Relaxed surfaces of Mo3Ti3B4 (Amm2)

Miller indices refer to the conventional cell with roughly a = 3.2 Å, b = 8.4 Å, c = 8.3 Å. A slab's termination, or an adsorbate's site, needn't be the most stable one. Unless it was free, the lattice is the bulk crystal's, which may come from another functional.

A (122) slab (16 B, 12 Mo and 12 Ti atoms), relaxed in r2SCAN with the first 20 atoms held:
40
Lattice="5.9988 0 0 0.0772 8.7096 0 0 0 22.1565" pbc="T T F"
B 1.232 0.231 6.191
B 5.626 4.531 6.158
Mo 0.094 2.209 6.44
Ti 0.805 6.594 6.354
Mo 1.917 4.11 6.507
Mo 5.008 8.511 6.509
Ti 2.965 1.655 6.917
B 4.3 3.685 6.899
Ti 3.944 6.005 6.929
B 2.614 8.048 6.926
B 1.292 2.532 8.275
B 5.617 6.887 8.275
Ti 0.826 0.201 8.436
Mo 6.025 4.56 8.432
Mo 4.924 2.089 8.742
Mo 1.967 6.446 8.739
Ti 3.021 3.983 9.04
Ti 3.896 8.335 9.042
B 2.557 1.65 9.203
B 4.315 6.001 9.207
B 1.286 4.831 10.443
B 5.531 0.481 10.452
Ti 0.813 2.509 10.637
Mo 6.024 6.87 10.619
Mo 1.894 0.05 10.931
Mo 4.922 4.405 10.944
Ti 3.803 1.946 11.184
Ti 3.009 6.298 11.179
B 2.542 3.942 11.383
B 4.312 8.283 11.375
Mo 5.878 0.478 12.664
B 5.536 2.784 12.732
Ti 0.872 4.843 12.729
B 1.291 7.175 12.729
Mo 1.927 2.34 13.145
Mo 4.893 6.731 13.156
Ti 3.747 4.239 13.307
Ti 3.099 8.611 13.295
B 4.219 1.904 13.449
B 2.62 6.295 13.434

A (122) slab (16 B, 12 Mo and 12 Ti atoms), relaxed in r2SCAN with the first 20 atoms held:
40
Lattice="5.9988 0 0 0.0772 8.7096 0 0 0 22.1565" pbc="T T F"
B 4.235 1.887 6.191
B 2.62 6.276 6.205
Ti 3.757 4.221 6.352
Ti 3.101 8.596 6.357
Mo 1.934 2.322 6.515
Mo 4.9 6.711 6.499
B 5.546 2.766 6.929
Ti 0.875 4.821 6.932
B 1.297 7.157 6.924
Mo 5.891 0.457 6.994
B 2.557 3.939 8.279
B 4.315 8.29 8.275
Ti 3.818 1.915 8.44
Ti 3.021 6.272 8.442
Mo 1.89 0.026 8.743
Mo 4.924 4.378 8.74
Ti 0.826 2.491 9.046
Mo 6.025 6.849 9.05
B 5.54 0.466 9.207
B 1.292 4.822 9.207
B 2.569 1.636 10.462
B 4.32 5.987 10.457
Ti 3.033 3.974 10.642
Ti 3.893 8.317 10.641
Mo 4.934 2.059 10.948
Mo 1.968 6.413 10.952
Ti 0.846 0.162 11.169
Mo 6.019 4.551 11.169
B 1.309 2.538 11.373
B 5.613 6.884 11.383
Ti 2.967 1.634 12.743
Ti 3.954 5.984 12.738
B 2.622 8.028 12.737
B 4.308 3.668 12.764
Mo 5.018 8.493 13.149
Mo 0.11 2.194 13.209
Mo 1.922 4.093 13.151
Ti 0.805 6.578 13.301
B 1.233 0.214 13.443
B 5.643 4.516 13.475

A (122) slab with CO added as an adsorbate (16 B, 1 C, 12 Mo, 1 O and 12 Ti atoms), relaxed in r2SCAN with the first 20 atoms held:
42
Lattice="5.9988 0 0 0.0772 8.7096 0 0 0 22.1565" pbc="T T F"
B 1.232 0.231 6.191
B 5.626 4.531 6.158
Mo 0.094 2.209 6.44
Ti 0.805 6.594 6.354
Mo 1.917 4.11 6.507
Mo 5.008 8.511 6.509
Ti 2.965 1.655 6.917
B 4.3 3.685 6.899
Ti 3.944 6.005 6.929
B 2.614 8.048 6.926
B 1.292 2.532 8.275
B 5.617 6.887 8.275
Ti 0.826 0.201 8.436
Mo 6.025 4.56 8.432
Mo 4.924 2.089 8.742
Mo 1.967 6.446 8.739
Ti 3.021 3.983 9.04
Ti 3.896 8.335 9.042
B 2.557 1.65 9.203
B 4.315 6.001 9.207
B 5.534 0.491 10.439
B 1.28 4.826 10.442
Ti 0.808 2.501 10.632
Mo 6.026 6.88 10.602
Mo 1.904 0.044 10.926
Mo 4.909 4.409 10.959
Ti 3.796 1.94 11.182
Ti 2.995 6.295 11.184
B 2.535 3.943 11.4
B 4.309 8.288 11.363
Mo 5.87 0.475 12.65
B 5.511 2.761 12.733
Ti 0.823 4.746 12.705
B 1.251 7.191 12.674
Mo 1.918 2.308 13.146
Mo 4.981 6.751 13.099
Ti 3.104 8.572 13.332
B 4.196 1.88 13.447
Ti 3.743 4.205 13.369
B 2.345 6.279 13.545
C 3.485 6.309 14.446
O 4.432 5.499 14.905

A (122) slab with CO added as an adsorbate (16 B, 1 C, 12 Mo, 1 O and 12 Ti atoms), relaxed in r2SCAN with the first 20 atoms held:
42
Lattice="5.9988 0 0 0.0772 8.7096 0 0 0 22.1565" pbc="T T F"
B 1.232 0.231 6.191
B 5.626 4.531 6.158
Mo 0.094 2.209 6.44
Ti 0.805 6.594 6.354
Mo 1.917 4.11 6.507
Mo 5.008 8.511 6.509
Ti 2.965 1.655 6.917
B 4.3 3.685 6.899
Ti 3.944 6.005 6.929
B 2.614 8.048 6.926
B 1.292 2.532 8.275
B 5.617 6.887 8.275
Ti 0.826 0.201 8.436
Mo 6.025 4.56 8.432
Mo 4.924 2.089 8.742
Mo 1.967 6.446 8.739
Ti 3.021 3.983 9.04
Ti 3.896 8.335 9.042
B 2.557 1.65 9.203
B 4.315 6.001 9.207
B 5.525 0.485 10.442
B 1.293 4.832 10.458
Ti 0.818 2.511 10.635
Mo 6.022 6.868 10.628
Mo 1.884 0.051 10.924
Mo 4.929 4.411 10.957
Ti 3.799 1.959 11.173
Ti 3.011 6.299 11.163
B 2.56 3.954 11.395
B 4.303 8.318 11.364
B 5.511 2.755 12.644
Mo 5.861 0.492 12.66
B 1.294 7.189 12.713
Ti 0.929 4.806 12.807
Mo 1.908 2.321 13.155
Mo 4.894 6.689 13.208
Ti 3.783 4.235 13.33
Ti 3.061 8.685 13.297
B 4.228 1.911 13.437
B 2.656 6.348 13.387
C 5.61 5.448 14.534
O 0.302 4.655 15.117

A (122) slab with CO added as an adsorbate (16 B, 1 C, 12 Mo, 1 O and 12 Ti atoms), relaxed in r2SCAN with the first 20 atoms held:
42
Lattice="5.9988 0 0 0.0772 8.7096 0 0 0 22.1565" pbc="T T F"
B 1.232 0.231 6.191
B 5.626 4.531 6.158
Mo 0.094 2.209 6.44
Ti 0.805 6.594 6.354
Mo 1.917 4.11 6.507
Mo 5.008 8.511 6.509
Ti 2.965 1.655 6.917
B 4.3 3.685 6.899
Ti 3.944 6.005 6.929
B 2.614 8.048 6.926
B 1.292 2.532 8.275
B 5.617 6.887 8.275
Ti 0.826 0.201 8.436
Mo 6.025 4.56 8.432
Mo 4.924 2.089 8.742
Mo 1.967 6.446 8.739
Ti 3.021 3.983 9.04
Ti 3.896 8.335 9.042
B 2.557 1.65 9.203
B 4.315 6.001 9.207
B 5.527 0.484 10.444
B 1.286 4.83 10.458
Ti 0.81 2.512 10.632
Mo 6.025 6.865 10.614
Mo 1.888 0.047 10.924
Mo 4.923 4.41 10.959
Ti 3.801 1.959 11.178
Ti 3.011 6.289 11.172
B 2.544 3.94 11.396
B 4.311 8.305 11.359
Mo 5.878 0.509 12.657
B 5.52 2.763 12.671
B 1.283 7.182 12.701
Ti 0.885 4.818 12.778
Mo 1.913 2.314 13.146
Mo 4.914 6.688 13.209
Ti 3.095 8.63 13.293
B 4.224 1.878 13.43
Ti 3.747 4.203 13.389
B 2.622 6.305 13.393
C 5.092 5.431 14.703
O 4.947 4.517 15.459

A (122) slab (16 B, 12 Mo and 12 Ti atoms), relaxed in HSE06+D4 with the first 20 atoms held:
40
Lattice="5.9988 0 0 0.0772 8.7096 0 0 0 22.1565" pbc="T T F"
B 1.232 0.231 6.191
B 5.626 4.531 6.158
Mo 0.094 2.209 6.44
Ti 0.805 6.594 6.354
Mo 1.917 4.11 6.507
Mo 5.008 8.511 6.509
Ti 2.965 1.655 6.917
B 4.3 3.685 6.899
Ti 3.944 6.005 6.929
B 2.614 8.048 6.926
B 1.292 2.532 8.275
B 5.617 6.887 8.275
Ti 0.826 0.201 8.436
Mo 6.025 4.56 8.432
Mo 4.924 2.089 8.742
Mo 1.967 6.446 8.739
Ti 3.021 3.983 9.04
Ti 3.896 8.335 9.042
B 2.557 1.65 9.203
B 4.315 6.001 9.207
B 5.535 0.486 10.416
B 1.282 4.833 10.404
Ti 0.819 2.512 10.606
Mo 6.02 6.874 10.592
Mo 1.896 0.047 10.894
Mo 4.924 4.407 10.91
Ti 3.799 1.945 11.146
Ti 3.006 6.292 11.14
B 2.542 3.938 11.343
B 4.31 8.277 11.334
Mo 5.869 0.479 12.599
B 5.53 2.779 12.651
Ti 0.882 4.849 12.67
B 1.294 7.172 12.652
Mo 1.928 2.344 13.08
Mo 4.891 6.75 13.094
Ti 3.734 4.222 13.237
Ti 3.103 8.599 13.227
B 4.215 1.89 13.381
B 2.625 6.275 13.366

A (122) slab with CO added as an adsorbate (16 B, 1 C, 12 Mo, 1 O and 12 Ti atoms), relaxed in HSE06+D4 with the first 20 atoms held:
42
Lattice="5.9988 0 0 0.0772 8.7096 0 0 0 22.1565" pbc="T T F"
B 1.232 0.231 6.191
B 5.626 4.531 6.158
Mo 0.094 2.209 6.44
Ti 0.805 6.594 6.354
Mo 1.917 4.11 6.507
Mo 5.008 8.511 6.509
Ti 2.965 1.655 6.917
B 4.3 3.685 6.899
Ti 3.944 6.005 6.929
B 2.614 8.048 6.926
B 1.292 2.532 8.275
B 5.617 6.887 8.275
Ti 0.826 0.201 8.436
Mo 6.025 4.56 8.432
Mo 4.924 2.089 8.742
Mo 1.967 6.446 8.739
Ti 3.021 3.983 9.04
Ti 3.896 8.335 9.042
B 2.557 1.65 9.203
B 4.315 6.001 9.207
B 5.54 0.493 10.407
B 1.277 4.825 10.403
Ti 0.815 2.501 10.601
Mo 6.021 6.882 10.57
Mo 1.907 0.04 10.892
Mo 4.913 4.408 10.927
Ti 3.792 1.936 11.142
Ti 2.987 6.288 11.144
B 4.31 8.284 11.326
B 2.536 3.939 11.359
Mo 5.863 0.474 12.594
Ti 0.829 4.737 12.649
B 1.252 7.187 12.599
B 5.503 2.752 12.653
Mo 4.989 6.752 13.036
Mo 1.918 2.304 13.093
Ti 3.745 4.19 13.295
Ti 3.102 8.56 13.265
B 4.194 1.869 13.38
B 2.339 6.269 13.473
C 3.497 6.3 14.339
O 4.435 5.493 14.804

A (122) slab with CO added as an adsorbate (16 B, 1 C, 12 Mo, 1 O and 12 Ti atoms), relaxed in HSE06+D4 with the first 20 atoms held:
42
Lattice="5.9988 0 0 0.0772 8.7096 0 0 0 22.1565" pbc="T T F"
B 1.232 0.231 6.191
B 5.626 4.531 6.158
Mo 0.094 2.209 6.44
Ti 0.805 6.594 6.354
Mo 1.917 4.11 6.507
Mo 5.008 8.511 6.509
Ti 2.965 1.655 6.917
B 4.3 3.685 6.899
Ti 3.944 6.005 6.929
B 2.614 8.048 6.926
B 1.292 2.532 8.275
B 5.617 6.887 8.275
Ti 0.826 0.201 8.436
Mo 6.025 4.56 8.432
Mo 4.924 2.089 8.742
Mo 1.967 6.446 8.739
Ti 3.021 3.983 9.04
Ti 3.896 8.335 9.042
B 2.557 1.65 9.203
B 4.315 6.001 9.207
B 5.53 0.488 10.408
B 1.291 4.833 10.419
Ti 0.826 2.513 10.605
Mo 6.022 6.872 10.598
Mo 1.884 0.047 10.89
Mo 4.933 4.409 10.922
Ti 3.793 1.958 11.134
Ti 3.009 6.295 11.123
B 4.303 8.314 11.331
B 2.564 3.949 11.357
Mo 5.851 0.494 12.599
B 5.506 2.741 12.565
B 1.297 7.188 12.646
Ti 0.944 4.81 12.744
Mo 1.906 2.325 13.095
Mo 4.895 6.685 13.14
Ti 3.057 8.684 13.236
Ti 3.786 4.228 13.26
B 2.669 6.334 13.319
B 4.222 1.893 13.366
C 5.633 5.437 14.422
O 0.337 4.637 14.976
